Relaxed structures from a DFT study of CH2NC adsorbed on Si-terminated Mo5Si3(110)

They can include metastable forms and reference structures, such as a clean host or a free molecule. Learned potentials proposed many of the starting structures, and made any amorphous part.

A slab (C2H2Mo30NSi24), relaxed in rev-vdW-DF2 with the first 21 atoms held:
59
Lattice="10.0396 0 0 -0.743 10.012 0 0 0 25" pbc="T T F"
Si 9.141 0.834 6
Si 7.344 2.503 6
Si 5.547 4.172 6
Si 3.75 5.84 6
Si 1.953 7.509 6
Si 0.156 9.178 6
Mo 6.842 0.161 7.01
Mo 1.4 1.508 7.01
Mo 3.248 3.498 7.01
Mo 7.846 4.845 7.01
Mo -0.346 6.835 7.01
Mo 4.251 8.183 7.01
Si 4.121 0.834 7.129
Si 0.527 4.172 7.129
Si 6.973 7.509 7.129
Mo 8.93 2.409 8.058
Mo 5.758 2.597 8.058
Mo 5.335 5.746 8.058
Mo 2.164 5.935 8.058
Mo 1.741 9.083 8.058
Mo 8.61 9.272 8.058
Mo 5.002 0.023 9.431
Si 0.764 0.831 9.397
Si 7.478 0.829 9.382
Mo 3.235 1.652 9.43
Mo 1.413 3.356 9.42
Si 3.873 4.173 9.375
Si 7.235 4.186 9.398
Si 0.266 7.538 9.356
Si 3.605 7.519 9.375
Mo 6.079 8.334 9.406
Mo -0.355 5.007 9.472
Mo 7.85 6.695 9.453
Mo 8.929 2.447 10.724
Mo 5.761 2.605 10.721
Mo 5.355 5.747 10.725
Mo 2.139 5.936 10.75
Mo 1.742 9.087 10.756
Mo 8.592 9.239 10.79
Mo 6.835 0.171 11.731
Mo 3.234 3.463 11.723
Mo -0.216 6.799 11.747
Mo 4.283 8.199 11.702
Si 4.129 0.832 11.84
Mo 1.41 1.505 11.759
Si 0.589 4.094 11.809
Si 6.904 7.561 11.785
Mo 7.816 4.912 11.936
Si 9.137 0.91 12.732
Si 3.762 5.826 12.732
Si 7.335 2.504 12.774
Si 5.496 4.16 12.774
Si 2.063 7.534 12.802
Si 0.115 9.2 12.874
C 8.473 6.127 13.387
N 9.303 6.879 13.959
C 9.413 8.249 14.45
H 8.424 8.644 14.737
H 0.055 8.277 15.311

A slab (C2H2Mo30NSi24), relaxed in rev-vdW-DF2 with the first 21 atoms held:
59
Lattice="10.0396 0 0 -0.743 10.012 0 0 0 25" pbc="T T F"
Si 9.141 0.834 6
Si 7.344 2.503 6
Si 5.547 4.172 6
Si 3.75 5.84 6
Si 1.953 7.509 6
Si 0.156 9.178 6
Mo 6.842 0.161 7.01
Mo 1.4 1.508 7.01
Mo 3.248 3.498 7.01
Mo 7.846 4.845 7.01
Mo -0.346 6.835 7.01
Mo 4.251 8.183 7.01
Si 4.121 0.834 7.129
Si 0.527 4.172 7.129
Si 6.973 7.509 7.129
Mo 8.93 2.409 8.058
Mo 5.758 2.597 8.058
Mo 5.335 5.746 8.058
Mo 2.164 5.935 8.058
Mo 1.741 9.083 8.058
Mo 8.61 9.272 8.058
Si 0.766 0.822 9.396
Si 7.496 0.825 9.363
Mo 3.242 1.648 9.43
Mo 1.405 3.341 9.427
Si 3.866 4.175 9.374
Si 7.241 4.154 9.373
Mo -0.349 4.983 9.427
Mo 7.864 6.683 9.429
Si 0.281 7.509 9.375
Si 3.632 7.527 9.395
Mo 5.025 0.019 9.459
Mo 6.109 8.319 9.476
Mo 5.742 2.607 10.724
Mo 5.366 5.78 10.709
Mo 2.165 5.924 10.716
Mo 1.771 9.085 10.712
Mo 8.929 2.393 10.771
Mo 8.572 9.227 10.769
Mo 6.754 0.316 11.744
Mo 3.211 3.474 11.72
Mo 7.854 4.875 11.714
Mo -0.312 6.817 11.724
Si 4.087 0.847 11.841
Mo 1.414 1.511 11.752
Si 0.523 4.168 11.831
Mo 4.265 8.155 11.826
Si 7.071 7.422 11.947
Si 5.518 4.199 12.726
Si 3.759 5.808 12.74
Si 0.23 9.167 12.721
Si 9.178 0.762 12.839
Si 7.332 2.617 12.789
Si 1.961 7.494 12.776
C 5.913 8.511 13.083
N 6.204 9.6 13.774
C 7.501 9.933 14.36
H 8.035 9.042 14.729
H 8.101 0.642 15.178

A slab (C2H2Mo30NSi24), relaxed in rev-vdW-DF2 with the first 21 atoms held:
59
Lattice="10.0396 0 0 -0.743 10.012 0 0 0 25" pbc="T T F"
Si 9.141 0.834 6
Si 7.344 2.503 6
Si 5.547 4.172 6
Si 3.75 5.84 6
Si 1.953 7.509 6
Si 0.156 9.178 6
Mo 6.842 0.161 7.01
Mo 1.4 1.508 7.01
Mo 3.248 3.498 7.01
Mo 7.846 4.845 7.01
Mo -0.346 6.835 7.01
Mo 4.251 8.183 7.01
Si 4.121 0.834 7.129
Si 0.527 4.172 7.129
Si 6.973 7.509 7.129
Mo 8.93 2.409 8.058
Mo 5.758 2.597 8.058
Mo 5.335 5.746 8.058
Mo 2.164 5.935 8.058
Mo 1.741 9.083 8.058
Mo 8.61 9.272 8.058
Mo 4.995 0.025 9.434
Si 7.47 0.838 9.379
Si 0.78 0.851 9.389
Si 3.877 4.161 9.371
Si 7.217 4.178 9.378
Mo -0.365 5.001 9.42
Mo 7.845 6.692 9.424
Si 0.269 7.515 9.371
Si 3.624 7.516 9.375
Mo 6.086 8.338 9.426
Mo 3.222 1.661 9.466
Mo 1.394 3.366 9.499
Mo 8.97 2.427 10.722
Mo 5.748 2.591 10.723
Mo 5.337 5.755 10.712
Mo 2.136 5.912 10.705
Mo 1.727 9.097 10.734
Mo 8.613 9.267 10.708
Mo 6.801 0.148 11.718
Mo 7.834 4.849 11.738
Mo -0.369 6.816 11.721
Mo 4.255 8.207 11.72
Si 4.107 0.844 11.835
Mo 3.298 3.561 11.788
Si 6.967 7.508 11.831
Mo 1.38 1.407 11.912
Si 0.411 4.271 11.946
Si 9.064 0.779 12.744
Si 7.358 2.496 12.727
Si 3.761 5.892 12.742
Si 1.958 7.485 12.719
Si 5.568 4.187 12.794
Si 0.109 9.086 12.815
C 1.632 3.324 13.019
N 1.507 2.27 13.86
C 1.451 2.125 15.136
H 1.35 1.12 15.546
H 1.516 2.998 15.792

A slab (C2H2Mo30NSi24), relaxed in rev-vdW-DF2 with the first 21 atoms held:
59
Lattice="10.0396 0 0 -0.743 10.012 0 0 0 25" pbc="T T F"
Si 9.141 0.834 6
Si 7.344 2.503 6
Si 5.547 4.172 6
Si 3.75 5.84 6
Si 1.953 7.509 6
Si 0.156 9.178 6
Mo 6.842 0.161 7.01
Mo 1.4 1.508 7.01
Mo 3.248 3.498 7.01
Mo 7.846 4.845 7.01
Mo -0.346 6.835 7.01
Mo 4.251 8.183 7.01
Si 4.121 0.834 7.129
Si 0.527 4.172 7.129
Si 6.973 7.509 7.129
Mo 8.93 2.409 8.058
Mo 5.758 2.597 8.058
Mo 5.335 5.746 8.058
Mo 2.164 5.935 8.058
Mo 1.741 9.083 8.058
Mo 8.61 9.272 8.058
Mo 5.005 0.004 9.397
Si 0.787 0.847 9.394
Si 7.469 0.843 9.374
Si 3.865 4.162 9.367
Si 7.221 4.158 9.375
Mo -0.366 4.992 9.397
Mo 7.851 6.686 9.424
Si 0.288 7.511 9.374
Si 3.612 7.509 9.375
Mo 6.086 8.324 9.424
Mo 3.237 1.655 9.486
Mo 1.41 3.351 9.486
Mo 5.329 5.739 10.698
Mo 8.595 9.257 10.697
Mo 8.963 2.392 10.78
Mo 5.738 2.593 10.752
Mo 2.161 5.914 10.752
Mo 1.722 9.116 10.78
Mo 6.835 0.136 11.705
Mo 7.823 4.842 11.718
Mo -0.37 6.826 11.705
Mo 4.25 8.16 11.717
Si 4.242 0.722 11.763
Si 0.406 4.283 11.763
Si 6.961 7.496 11.838
Mo 1.308 1.408 11.946
Mo 3.304 3.559 11.875
Si 9.041 0.737 12.821
Si 7.333 2.491 12.766
Si 5.596 4.202 12.802
Si 3.777 5.892 12.802
Si 1.941 7.497 12.766
Si 0.066 9.07 12.821
C 2.452 2.644 13.333
N 1.714 1.849 14.046
C 1.468 1.586 15.296
H 0.745 0.807 15.533
H 1.986 2.147 16.077

A slab (C2H2Mo30NSi24), relaxed in rev-vdW-DF2 with the first 21 atoms held:
59
Lattice="10.0396 0 0 -0.743 10.012 0 0 0 25" pbc="T T F"
Si 9.141 0.834 6
Si 7.344 2.503 6
Si 5.547 4.172 6
Si 3.75 5.84 6
Si 1.953 7.509 6
Si 0.156 9.178 6
Mo 6.842 0.161 7.01
Mo 1.4 1.508 7.01
Mo 3.248 3.498 7.01
Mo 7.846 4.845 7.01
Mo -0.346 6.835 7.01
Mo 4.251 8.183 7.01
Si 4.121 0.834 7.129
Si 0.527 4.172 7.129
Si 6.973 7.509 7.129
Mo 8.93 2.409 8.058
Mo 5.758 2.597 8.058
Mo 5.335 5.746 8.058
Mo 2.164 5.935 8.058
Mo 1.741 9.083 8.058
Mo 8.61 9.272 8.058
Mo 5.002 0.017 9.43
Si 0.775 0.833 9.384
Si 7.468 0.835 9.383
Mo 3.241 1.652 9.43
Mo 1.412 3.35 9.409
Si 3.875 4.172 9.384
Si 7.226 4.178 9.396
Mo 7.861 6.684 9.45
Si 0.274 7.503 9.396
Si 3.625 7.509 9.383
Mo 6.088 8.331 9.41
Mo -0.361 4.996 9.451
Mo 8.931 2.434 10.739
Mo 5.759 2.598 10.725
Mo 5.361 5.749 10.739
Mo 2.139 5.931 10.739
Mo 1.741 9.083 10.725
Mo 8.608 9.247 10.739
Mo 6.832 0.16 11.738
Mo 1.411 1.508 11.738
Mo 3.249 3.487 11.738
Mo 4.252 8.193 11.738
Si 4.122 0.834 11.841
Si 0.597 4.107 11.78
Si 6.904 7.573 11.781
Mo 7.861 4.861 11.889
Mo -0.36 6.819 11.888
Si 9.141 0.834 12.747
Si 3.75 5.84 12.747
Si 7.34 2.481 12.773
Si 5.527 4.166 12.773
Si 1.974 7.515 12.773
Si 0.16 9.199 12.773
C 8.781 5.831 13.518
N 8.792 5.826 14.755
C 8.842 5.787 16.024
H 9.556 5.127 16.526
H 8.171 6.413 16.619
